Relaxed structures: P63/mmc Co(10-11) on Pna21 BeSiN2(010)

4 cells of Co(10-11) on 2 of BeSiN2(010), with [1-210] along [100]; the film is strained by +3.0% and +0.8% in the plane and −2.1% along its normal. The learned potential PET-MAD placed the film on the substrate, for up to three pairs of terminations. DFT then relaxed up to 6 Å on each side of the interface, with the rest of the substrate held and the rest of the film rigid, and the same atoms of each slab alone.

The interface (Be24Co56N48Si24), relaxed in r2SCAN+rVV10:
152
Lattice="0 4.9695 0 -9.3444 0 0 0 0 43.2" pbc="T T F"
N -8.76 2.895 7.2
N -4.087 2.895 7.2
N -6.373 4.52 7.266
N -1.701 4.52 7.266
Si -7.159 3.055 7.429
Si -2.487 3.055 7.429
Be -4.768 4.339 7.422
Be -0.096 4.339 7.422
Be -9.341 2.042 8.54
Be -4.668 2.042 8.54
N -8.75 0.374 8.64
Si -7.004 0.424 8.612
N -4.078 0.374 8.64
Si -2.332 0.424 8.612
N -6.425 2.042 8.589
N -1.753 2.042 8.589
N -8.775 2.905 10.092
Be -7.014 2.905 10.114
N -4.103 2.905 10.092
Be -2.342 2.905 10.114
Si -9.341 4.543 10.083
Si -4.669 4.543 10.083
N -6.42 4.585 10.057
N -1.748 4.585 10.057
N -8.78 0.425 11.485
Be -7.007 0.41 11.498
N -4.108 0.425 11.485
Be -2.335 0.41 11.498
Si -9.342 2.063 11.499
N -6.418 2.091 11.516
Si -4.669 2.063 11.499
N -1.746 2.091 11.516
N -8.754 2.878 12.917
Si -7.006 2.907 12.934
N -4.082 2.878 12.917
Si -2.333 2.907 12.934
Be -9.343 4.559 12.935
Be -4.671 4.559 12.935
N -6.444 4.547 12.952
N -1.772 4.547 12.952
N -8.754 0.394 14.386
Si -7.006 0.422 14.368
N -4.082 0.394 14.386
Si -2.333 0.422 14.368
Be -9.343 2.075 14.367
N -6.444 2.062 14.351
Be -4.671 2.075 14.367
N -1.772 2.062 14.351
N -8.78 2.907 15.822
Be -7.007 2.895 15.805
N -4.108 2.907 15.822
Be -2.335 2.895 15.805
Si -9.342 4.548 15.804
Si -4.669 4.548 15.804
N -6.418 4.576 15.787
N -1.746 4.576 15.787
N -8.78 0.422 17.22
Be -7.007 0.41 17.237
N -4.108 0.422 17.22
Be -2.335 0.41 17.237
Si -9.342 2.063 17.238
Si -4.669 2.063 17.238
N -6.418 2.091 17.255
N -1.746 2.091 17.255
N -8.757 2.889 18.656
Si -7.008 2.919 18.671
N -4.085 2.896 18.652
Si -2.335 2.922 18.671
N -6.444 4.559 18.679
Be -4.672 4.573 18.663
N -1.771 4.562 18.68
Be 0 4.567 18.664
N -8.76 0.414 20.097
Si -7.013 0.449 20.078
N -4.089 0.434 20.089
Si -2.341 0.457 20.078
N -6.448 2.089 20.095
Be -4.676 2.11 20.111
N -1.776 2.095 20.097
Be -0.005 2.093 20.118
N -6.418 4.612 21.509
Si -4.675 4.615 21.525
N -1.744 4.621 21.511
Si -0.003 4.572 21.522
N -8.774 2.949 21.581
Be -7.029 2.937 21.589
N -4.105 2.996 21.572
Be -2.355 2.959 21.599
Be -7.086 0.588 22.737
Be -2.402 0.632 22.735
N -4.037 0.578 22.813
N -8.723 0.485 22.859
Si -9.338 2.12 23.034
N -6.418 2.114 23.008
Si -4.688 2.177 23.011
N -1.722 2.152 23.008
Co -6.464 3.558 24.63
Co -1.735 3.715 24.652
Co -4.044 0.444 24.81
Co -8.695 4.677 24.764
Co -6.442 1.148 24.876
Co -1.806 1.316 24.89
Co -4.061 3.021 25.062
Co -8.718 2.242 25.205
Co -5.36 4.554 26.571
Co -0.586 0.648 26.654
Co -5.341 2.056 26.701
Co -0.716 3.238 26.72
Co -2.83 4.563 26.732
Co -7.54 0.781 26.873
Co -2.841 2.044 26.892
Co -7.452 3.323 26.852
Co -4.239 0.791 28.444
Co -4.252 3.329 28.429
Co -8.92 2.033 28.45
Co -8.915 4.498 28.487
Co -1.793 0.825 28.751
Co -6.481 2.069 28.779
Co -1.834 3.315 28.782
Co -6.476 4.556 28.768
Co -7.915 0.819 30.313
Co -3.243 2.061 30.313
Co -7.915 3.304 30.313
Co -3.243 4.546 30.313
Co -5.406 0.819 30.621
Co -0.734 2.061 30.621
Co -5.406 3.304 30.621
Co -0.734 4.546 30.621
Co -2.207 0.819 32.159
Co -6.88 2.061 32.159
Co -2.207 3.304 32.159
Co -6.88 4.546 32.159
Co -9.043 0.819 32.467
Co -4.371 2.061 32.467
Co -9.043 3.304 32.467
Co -4.371 4.546 32.467
Co -5.844 0.819 34.005
Co -1.172 2.061 34.005
Co -5.844 3.304 34.005
Co -1.172 4.546 34.005
Co -3.335 0.819 34.312
Co -8.008 2.061 34.312
Co -3.335 3.304 34.312
Co -8.008 4.546 34.312
Co -0.136 0.819 35.85
Co -4.809 2.061 35.85
Co -0.136 3.304 35.85
Co -4.809 4.546 35.85
Co -6.972 0.819 36.158
Co -2.3 2.061 36.158
Co -6.972 3.304 36.158
Co -2.3 4.546 36.158

The strained slab of P63/mmc Co(10-11) alone (Co56), relaxed in r2SCAN+rVV10:
56
Lattice="0 4.9695 0 -9.3444 0 0 0 0 25.6" pbc="T T F"
Co -6.406 0.906 7.146
Co -1.734 2.148 7.146
Co -6.406 3.39 7.146
Co -1.734 4.633 7.146
Co -3.987 0.906 7.397
Co -8.659 2.148 7.397
Co -3.987 3.39 7.397
Co -8.659 4.633 7.397
Co -0.677 0.906 8.944
Co -5.349 2.148 8.944
Co -0.677 3.39 8.944
Co -5.349 4.633 8.944
Co -7.563 0.906 9.231
Co -2.891 2.148 9.231
Co -7.563 3.39 9.231
Co -2.891 4.633 9.231
Co -4.307 0.906 10.791
Co -8.979 2.148 10.791
Co -4.307 3.39 10.791
Co -8.979 4.633 10.791
Co -1.86 0.906 11.109
Co -6.532 2.148 11.109
Co -1.86 3.39 11.109
Co -6.532 4.633 11.109
Co -7.974 0.906 12.646
Co -3.302 2.148 12.646
Co -7.974 3.39 12.646
Co -3.302 4.633 12.646
Co -5.466 0.906 12.954
Co -0.793 2.148 12.954
Co -5.466 3.39 12.954
Co -0.793 4.633 12.954
Co -2.267 0.906 14.492
Co -6.939 2.148 14.492
Co -2.267 3.39 14.492
Co -6.939 4.633 14.492
Co -9.102 0.906 14.8
Co -4.43 2.148 14.8
Co -9.102 3.39 14.8
Co -4.43 4.633 14.8
Co -5.903 0.906 16.338
Co -1.231 2.148 16.338
Co -5.903 3.39 16.338
Co -1.231 4.633 16.338
Co -3.395 0.906 16.645
Co -8.067 2.148 16.645
Co -3.395 3.39 16.645
Co -8.067 4.633 16.645
Co -0.196 0.906 18.183
Co -4.868 2.148 18.183
Co -0.196 3.39 18.183
Co -4.868 4.633 18.183
Co -7.031 0.906 18.491
Co -2.359 2.148 18.491
Co -7.031 3.39 18.491
Co -2.359 4.633 18.491

The interface (Be24Co56N48Si24), relaxed in r2SCAN+rVV10:
152
Lattice="0 4.9695 0 -9.3444 0 0 0 0 43.2" pbc="T T F"
N -6.356 2.101 7.208
N -1.684 2.101 7.208
N -8.725 0.455 7.272
N -4.053 0.455 7.272
Be -4.794 1.942 7.416
Be -0.122 1.942 7.416
Si -7.089 0.672 7.461
Si -2.417 0.672 7.461
Be -6.993 2.931 8.562
Be -2.321 2.931 8.562
Si -9.334 4.538 8.615
Si -4.662 4.538 8.615
N -6.409 4.565 8.604
N -1.736 4.565 8.604
N -8.773 2.904 8.653
N -4.101 2.904 8.653
N -8.784 0.411 10.062
Be -7.01 0.413 10.121
N -4.112 0.411 10.062
Be -2.338 0.413 10.121
Si -9.341 2.058 10.087
N -6.414 2.089 10.1
Si -4.669 2.058 10.087
N -1.741 2.089 10.1
N -8.751 2.878 11.494
Si -7.006 2.907 11.508
N -4.079 2.878 11.494
Si -2.333 2.907 11.508
N -6.444 4.547 11.526
N -1.772 4.547 11.526
Be -9.343 4.559 11.509
Be -4.671 4.559 11.509
Si -7.006 0.422 12.942
Si -2.333 0.422 12.942
Be -9.343 2.075 12.941
N -6.444 2.062 12.924
Be -4.671 2.075 12.941
N -1.772 2.062 12.924
N -8.754 0.394 12.959
N -4.082 0.394 12.959
N -8.78 2.907 14.395
Be -7.007 2.895 14.379
N -4.108 2.907 14.395
Be -2.335 2.895 14.379
Si -9.342 4.548 14.377
Si -4.669 4.548 14.377
N -6.418 4.576 14.36
N -1.746 4.576 14.36
N -8.78 0.422 15.794
Be -7.007 0.41 15.81
N -4.108 0.422 15.794
Be -2.335 0.41 15.81
Si -9.342 2.063 15.812
N -6.418 2.091 15.829
Si -4.669 2.063 15.812
N -1.746 2.091 15.829
N -8.754 2.878 17.23
Si -7.006 2.907 17.247
N -4.082 2.878 17.23
Si -2.333 2.907 17.247
Be -9.343 4.559 17.248
Be -4.671 4.559 17.248
N -6.444 4.547 17.265
N -1.772 4.547 17.265
N -8.753 0.397 18.683
Si -7.004 0.427 18.673
N -4.078 0.401 18.682
Si -2.329 0.422 18.681
N -6.439 2.065 18.662
Be -4.67 2.075 18.672
N -1.771 2.062 18.664
Be -0.001 2.072 18.666
N -8.78 2.898 20.101
Be -7.005 2.904 20.11
N -4.103 2.916 20.129
Be -2.333 2.898 20.12
Si -9.34 4.538 20.089
N -6.414 4.579 20.081
Si -4.669 4.555 20.088
N -1.741 4.567 20.091
N -8.761 0.429 21.507
Be -7.002 0.441 21.549
N -4.078 0.444 21.498
Si -0.004 2.049 21.517
Si -4.67 2.071 21.543
Be -2.32 0.401 21.59
N -6.403 2.082 21.562
N -1.74 2.052 21.57
N -8.698 2.957 22.818
Be -4.751 4.542 22.755
Be -0.081 4.466 22.765
N -4.056 2.925 22.947
N -1.7 4.502 22.928
N -6.368 4.571 22.866
Si -2.301 2.893 23.006
Si -6.971 2.973 22.96
Co -4.18 1.573 24.614
Co -6.28 0.187 24.726
Co -8.732 3.064 24.79
Co -8.749 0.687 24.924
Co -1.706 1.532 24.902
Co -4.076 4.008 24.87
Co -1.564 4.101 24.929
Co -6.351 2.596 25.148
Co -3.002 0.28 26.548
Co -2.934 2.749 26.559
Co -7.633 4.104 26.578
Co -7.642 1.562 26.712
Co -0.522 2.676 26.808
Co -0.571 0.205 26.875
Co -5.137 1.454 26.852
Co -5.203 3.972 26.857
Co -6.561 0.274 28.448
Co -1.922 1.488 28.418
Co -6.577 2.777 28.436
Co -1.927 3.974 28.42
Co -4.119 0.233 28.743
Co -4.143 2.716 28.723
Co -8.805 3.951 28.721
Co -8.827 1.479 28.764
Co -0.9 0.238 30.287
Co -5.572 1.48 30.287
Co -0.9 2.723 30.287
Co -5.572 3.965 30.287
Co -7.735 0.238 30.594
Co -3.063 1.48 30.594
Co -7.735 2.723 30.594
Co -3.063 3.965 30.594
Co -4.536 0.238 32.132
Co -9.209 1.48 32.132
Co -4.536 2.723 32.132
Co -9.209 3.965 32.132
Co -2.028 0.238 32.44
Co -6.7 1.48 32.44
Co -2.028 2.723 32.44
Co -6.7 3.965 32.44
Co -8.173 0.238 33.978
Co -3.501 1.48 33.978
Co -8.173 2.723 33.978
Co -3.501 3.965 33.978
Co -5.664 0.238 34.285
Co -0.992 1.48 34.285
Co -5.664 2.723 34.285
Co -0.992 3.965 34.285
Co -2.465 0.238 35.824
Co -7.138 1.48 35.824
Co -2.465 2.723 35.824
Co -7.138 3.965 35.824
Co -9.301 0.238 36.131
Co -4.629 1.48 36.131
Co -9.301 2.723 36.131
Co -4.629 3.965 36.131
